Relaxed structures: F-43m AlSb(111)B on P63/mmc SrCuAs(0001)

4 cells of AlSb(111)B on 4 of SrCuAs(0001), with [10-1] along [11-20]; the film is strained by −2.7% and −2.7% in the plane and +1.6% along its normal. The learned potential PET-MAD placed the film on the substrate, for up to three pairs of terminations. DFT then relaxed up to 6 Å on each side of the interface, with the rest of the substrate held and the rest of the film rigid, and the same atoms of each slab alone.

The interface (28 Al, 24 As, 24 Cu, 28 Sb and 24 Sr atoms), relaxed in r2SCAN+rVV10:
128
Lattice="-8.484 0 0 4.242 -7.3473 0 0 0 64" pbc="T T F"
Sr -4.182 -7.31 7.626
Sr -6.303 -3.636 7.626
As 2.095 -6.137 9.303
Cu -0.058 -4.932 9.318
As -0.026 -2.463 9.303
Cu -2.179 -1.258 9.318
As -2.114 -6.118 9.442
As -4.235 -2.444 9.442
Cu -4.187 -4.866 9.456
Cu -6.308 -1.192 9.456
Sr 0.011 -7.341 11.486
Sr -2.11 -3.667 11.486
Sr 2.11 -3.68 11.522
Sr -0.01 -0.006 11.522
Cu -2.121 -6.123 13.617
Cu 2.121 -6.123 13.617
As -4.242 -4.898 13.617
As 0 -4.898 13.617
Cu -4.242 -2.449 13.617
Cu 0 -2.449 13.617
As -6.363 -1.225 13.617
As -2.121 -1.225 13.617
Sr -2.121 -3.674 15.745
Sr 2.121 -3.674 15.745
Sr -4.242 0 15.745
Sr 0 0 15.745
As -2.121 -6.123 17.873
As 2.121 -6.123 17.873
Cu -4.242 -4.898 17.873
Cu 0 -4.898 17.873
As -4.242 -2.449 17.873
As 0 -2.449 17.873
Cu -6.363 -1.225 17.873
Cu -2.121 -1.225 17.873
Sr -2.121 -3.674 20.001
Sr 2.121 -3.674 20.001
Sr -4.242 0 20.001
Sr 0 0 20.001
Cu -2.121 -6.123 22.129
Cu 2.121 -6.123 22.129
As -4.242 -4.898 22.129
As 0 -4.898 22.129
Cu -4.242 -2.449 22.129
Cu 0 -2.449 22.129
As -6.363 -1.225 22.129
As -2.121 -1.225 22.129
Sr -2.121 -3.674 24.257
Sr 2.121 -3.674 24.257
Sr -4.242 0 24.257
Sr 0 0 24.257
As -2.121 -6.123 26.385
As 2.121 -6.123 26.385
Cu -4.242 -4.898 26.385
Cu 0 -4.898 26.385
As -4.242 -2.449 26.385
As 0 -2.449 26.385
Cu -6.363 -1.225 26.385
Cu -2.121 -1.225 26.385
Sr 0.024 -7.342 28.524
Sr 4.217 -7.337 28.456
Sr -2.088 -3.696 28.502
Sr 2.115 -3.745 28.539
As -4.203 -4.862 30.499
As 0.027 -4.99 30.59
As -6.394 -1.255 30.554
Cu -2.25 -6.194 30.722
Cu 0.062 -2.587 30.725
As -2.052 -1.21 30.663
Cu -4.324 -2.487 30.78
Cu 2.377 -6.113 31.218
Al 0.073 -0.389 31.98
Sr -0.09 -7.311 32.639
Sr -2.125 -3.671 32.612
Sb 2.265 -5.863 34.369
Sb 0.074 -1.961 34.464
Sb -4.198 -2.318 34.748
Sb -2.04 -5.926 34.813
Al 0.179 -4.582 35.483
Al -2.101 -0.899 35.622
Al -4.221 -4.754 35.699
Al -6.267 -1.035 35.721
Sb 0.094 -4.603 38.206
Sb -4.174 -4.638 38.33
Sb -6.29 -0.961 38.344
Sb -2.042 -0.947 38.285
Al -4.166 -7.075 39.241
Al 0.076 -7.075 39.241
Al -6.286 -3.401 39.241
Al -2.045 -3.401 39.241
Sb -4.165 -7.075 41.905
Sb 0.077 -7.075 41.905
Sb -6.286 -3.402 41.905
Sb -2.045 -3.402 41.905
Al -2.045 -5.851 42.856
Al 2.197 -5.851 42.856
Al -4.166 -2.177 42.856
Al 0.076 -2.177 42.856
Sb -2.045 -5.851 45.52
Sb 2.197 -5.851 45.52
Sb -4.165 -2.177 45.52
Sb 0.076 -2.177 45.52
Al -4.165 -4.626 46.471
Al 0.076 -4.626 46.471
Al -6.287 -0.952 46.471
Al -2.045 -0.952 46.471
Sb -4.165 -4.626 49.135
Sb 0.077 -4.626 49.135
Sb -6.286 -0.952 49.135
Sb -2.045 -0.952 49.135
Al -4.166 -7.075 50.086
Al 0.076 -7.075 50.086
Al -6.286 -3.401 50.086
Al -2.045 -3.401 50.086
Sb -4.145 -7.08 52.729
Sb 0.055 -7.076 52.728
Sb -6.285 -3.364 52.727
Sb -2.045 -3.393 52.767
Al 2.197 -5.839 53.588
Al -2.046 -5.846 53.756
Al -4.168 -2.164 53.755
Al 0.08 -2.167 53.757
Sb 2.209 -5.85 56.289
Sb -2.033 -6.201 56.434
Al -3.989 -4.531 56.387
Al -0.077 -4.531 56.386
Sb -4.46 -1.998 56.434
Sb 0.397 -2 56.436
Al -2.03 -1.147 56.377

The strained slab of F-43m AlSb(111)B alone (28 Al and 28 Sb atoms), relaxed in r2SCAN+rVV10:
56
Lattice="-8.484 0 0 4.242 -7.3473 0 0 0 35.84" pbc="T T F"
Al -2.044 -3.433 6.452
Sb 2.187 -5.883 7.264
Sb -2.054 -5.79 7.635
Sb -4.087 -2.26 7.642
Sb -0.009 -2.252 7.641
Al -6.29 -0.983 8.3
Al -4.332 -4.752 8.608
Al 0.225 -4.748 8.611
Al -2.052 -0.802 8.61
Sb -6.295 -0.988 11.055
Sb -4.181 -4.663 11.241
Sb 0.07 -4.664 11.245
Sb -2.056 -0.982 11.242
Al -4.178 -7.11 12.143
Al 0.064 -7.11 12.143
Al -6.299 -3.436 12.143
Al -2.057 -3.436 12.143
Sb -4.178 -7.11 14.806
Sb 0.064 -7.11 14.806
Sb -6.298 -3.436 14.806
Sb -2.057 -3.436 14.806
Al -2.057 -5.885 15.758
Al 2.185 -5.885 15.758
Al -4.178 -2.212 15.758
Al 0.064 -2.212 15.758
Sb -2.057 -5.885 18.421
Sb 2.185 -5.885 18.421
Sb -4.178 -2.212 18.421
Sb 0.064 -2.212 18.421
Al -4.178 -4.661 19.373
Al 0.064 -4.661 19.373
Al -6.299 -0.987 19.373
Al -2.057 -0.987 19.373
Sb -4.178 -4.661 22.036
Sb 0.064 -4.661 22.036
Sb -6.298 -0.987 22.036
Sb -2.057 -0.987 22.036
Al -4.178 -7.11 22.988
Al 0.064 -7.11 22.988
Al -6.299 -3.436 22.988
Al -2.057 -3.436 22.988
Sb -4.158 -7.115 25.631
Sb 0.043 -7.111 25.63
Sb -6.297 -3.399 25.629
Sb -2.057 -3.427 25.669
Al 2.185 -5.874 26.49
Al -2.059 -5.88 26.658
Al -4.18 -2.199 26.656
Al 0.068 -2.202 26.659
Sb 2.197 -5.885 29.191
Sb -2.045 -6.236 29.336
Al -4.001 -4.566 29.289
Al -0.089 -4.566 29.287
Sb -4.472 -2.033 29.336
Sb 0.385 -2.034 29.338
Al -2.042 -1.182 29.279

The interface (28 Al, 24 As, 24 Cu, 28 Sb and 24 Sr atoms), relaxed in r2SCAN+rVV10:
128
Lattice="-8.484 0 0 4.242 -7.3473 0 0 0 67.2" pbc="T T F"
Sr -4.182 -7.31 7.508
Sr -6.303 -3.636 7.508
As 2.095 -6.137 9.185
Cu -0.058 -4.932 9.2
As -0.026 -2.463 9.185
Cu -2.179 -1.258 9.2
As -2.114 -6.118 9.324
Cu -4.187 -4.866 9.338
As -4.235 -2.444 9.324
Cu -6.308 -1.192 9.338
Sr 0.011 -7.341 11.368
Sr -2.11 -3.667 11.368
Sr 2.11 -3.68 11.404
Sr -0.01 -0.006 11.404
Cu -2.121 -6.123 13.499
Cu 2.121 -6.123 13.499
As -4.242 -4.898 13.499
As 0 -4.898 13.499
Cu -4.242 -2.449 13.499
Cu 0 -2.449 13.499
As -6.363 -1.225 13.499
As -2.121 -1.225 13.499
Sr -2.121 -3.674 15.627
Sr 2.121 -3.674 15.627
Sr -4.242 0 15.627
Sr 0 0 15.627
As -2.121 -6.123 17.755
As 2.121 -6.123 17.755
Cu -4.242 -4.898 17.755
Cu 0 -4.898 17.755
As -4.242 -2.449 17.755
As 0 -2.449 17.755
Cu -6.363 -1.225 17.755
Cu -2.121 -1.225 17.755
Sr -2.121 -3.674 19.883
Sr 2.121 -3.674 19.883
Sr -4.242 0 19.883
Sr 0 0 19.883
Cu -2.121 -6.123 22.011
Cu 2.121 -6.123 22.011
As -4.242 -4.898 22.011
As 0 -4.898 22.011
Cu -4.242 -2.449 22.011
Cu 0 -2.449 22.011
As -6.363 -1.225 22.011
As -2.121 -1.225 22.011
Sr -2.121 -3.674 24.139
Sr 2.121 -3.674 24.139
Sr -4.242 0 24.139
Sr 0 0 24.139
As -2.121 -6.123 26.267
As 2.121 -6.123 26.267
Cu -4.242 -4.898 26.267
Cu 0 -4.898 26.267
As -4.242 -2.449 26.267
As 0 -2.449 26.267
Cu -6.363 -1.225 26.267
Cu -2.121 -1.225 26.267
Sr 0.02 -7.343 28.464
Sr -2.093 -3.665 28.47
Sr 2.108 -3.664 28.491
Sr -0.001 -0.017 28.491
As -4.222 -4.902 30.448
Cu -4.288 -2.454 30.548
As -6.322 -1.218 30.501
Cu -2.167 -6.138 30.551
Cu 2.143 -6.063 30.637
As 0.018 -4.894 30.57
As -2.101 -1.223 30.567
Cu 0.032 -2.38 30.733
Sr 0.029 -7.327 32.626
Sr -2.231 -3.731 32.605
Sb 0.052 -2.399 34.66
Sb -2.227 -6.255 34.822
Sb -4.45 -2.477 34.804
Al -6.466 -1.267 35.998
Al -0.733 -4.457 36.149
Al -2.135 -2.05 36.128
Al -3.483 -4.446 36.248
Sb -6.391 -1.224 38.65
Sb -4.264 -4.897 38.714
Sb -0.018 -4.897 38.663
Sb -2.147 -1.22 38.651
Al -2.131 -3.662 39.65
Al 2.088 -3.656 39.614
Al -4.273 -0.003 39.602
Al -0.021 -0.016 39.612
Sb -0.031 -7.337 42.283
Sb 4.211 -7.337 42.283
Sb -2.152 -3.663 42.283
Sb 2.09 -3.663 42.283
Al -2.152 -6.112 43.234
Al 2.09 -6.112 43.234
Al -4.273 -2.438 43.234
Al -0.031 -2.438 43.234
Sb -2.152 -6.112 45.898
Sb 2.09 -6.112 45.898
Sb -4.273 -2.439 45.898
Sb -0.031 -2.439 45.898
Al -4.273 -4.888 46.849
Al -0.031 -4.888 46.849
Al -6.394 -1.214 46.849
Al -2.152 -1.214 46.849
Sb -4.273 -4.888 49.513
Sb -0.031 -4.888 49.513
Sb -6.394 -1.214 49.513
Sb -2.152 -1.214 49.513
Al -0.031 -7.337 50.464
Al 4.211 -7.337 50.464
Al -2.152 -3.663 50.464
Al 2.09 -3.663 50.464
Sb -0.031 -7.337 53.128
Sb 4.211 -7.337 53.128
Sb -2.152 -3.663 53.128
Sb 2.09 -3.663 53.128
Al 2.091 -6.113 53.645
Al -2.151 -6.085 54.19
Al -4.248 -2.452 54.191
Al -0.056 -2.453 54.19
Sb 2.089 -6.109 56.14
Sb -2.149 -5.99 56.98
Sb -4.166 -2.503 56.979
Sb -0.139 -2.498 56.981
Al -6.392 -1.215 57.145
Al -4.629 -5.1 57.77
Al 0.334 -5.093 57.779
Al -2.152 -0.799 57.774
Sb 2.101 -6.114 59.717

The strained slab of F-43m AlSb(111)B alone (28 Al and 28 Sb atoms), relaxed in r2SCAN+rVV10:
56
Lattice="-8.484 0 0 4.242 -7.3473 0 0 0 38.4" pbc="T T F"
Sb -2.118 -6.211 6.78
Sb -4.342 -2.382 6.775
Sb 0.085 -2.394 6.781
Al -3.735 -4.59 8.024
Al -0.526 -4.586 8.034
Al -2.127 -1.803 8.024
Al -6.373 -1.209 8.048
Sb -4.282 -4.901 10.614
Sb 0.024 -4.902 10.62
Sb -2.13 -1.172 10.614
Sb -6.372 -1.21 10.68
Al -4.24 -7.338 11.59
Al -0.021 -7.34 11.59
Al -2.13 -3.657 11.557
Al -6.371 -3.646 11.59
Sb -0.012 -7.337 14.246
Sb 4.23 -7.337 14.246
Sb -2.132 -3.663 14.246
Sb 2.11 -3.663 14.246
Al -2.133 -6.113 15.197
Al 2.109 -6.113 15.197
Al -4.254 -2.439 15.197
Al -0.012 -2.439 15.197
Sb -2.133 -6.113 17.861
Sb 2.11 -6.113 17.861
Sb -4.253 -2.439 17.861
Sb -0.011 -2.439 17.861
Al -4.254 -4.888 18.812
Al -0.012 -4.888 18.812
Al -6.375 -1.214 18.812
Al -2.133 -1.214 18.812
Sb -4.253 -4.888 21.475
Sb -0.011 -4.888 21.475
Sb -6.375 -1.214 21.475
Sb -2.132 -1.214 21.475
Al -0.012 -7.337 22.427
Al 4.23 -7.337 22.427
Al -2.133 -3.663 22.427
Al 2.109 -3.663 22.427
Sb -0.012 -7.337 25.09
Sb 4.23 -7.337 25.09
Sb -2.132 -3.663 25.09
Sb 2.11 -3.663 25.09
Al 2.11 -6.113 25.608
Al -2.132 -6.085 26.153
Al -4.229 -2.453 26.153
Al -0.037 -2.454 26.153
Sb 2.108 -6.11 28.102
Sb -2.129 -5.99 28.942
Sb -4.147 -2.503 28.941
Sb -0.12 -2.498 28.944
Al -6.372 -1.216 29.107
Al -4.609 -5.1 29.733
Al 0.353 -5.093 29.741
Al -2.133 -0.799 29.736
Sb 2.121 -6.115 31.679
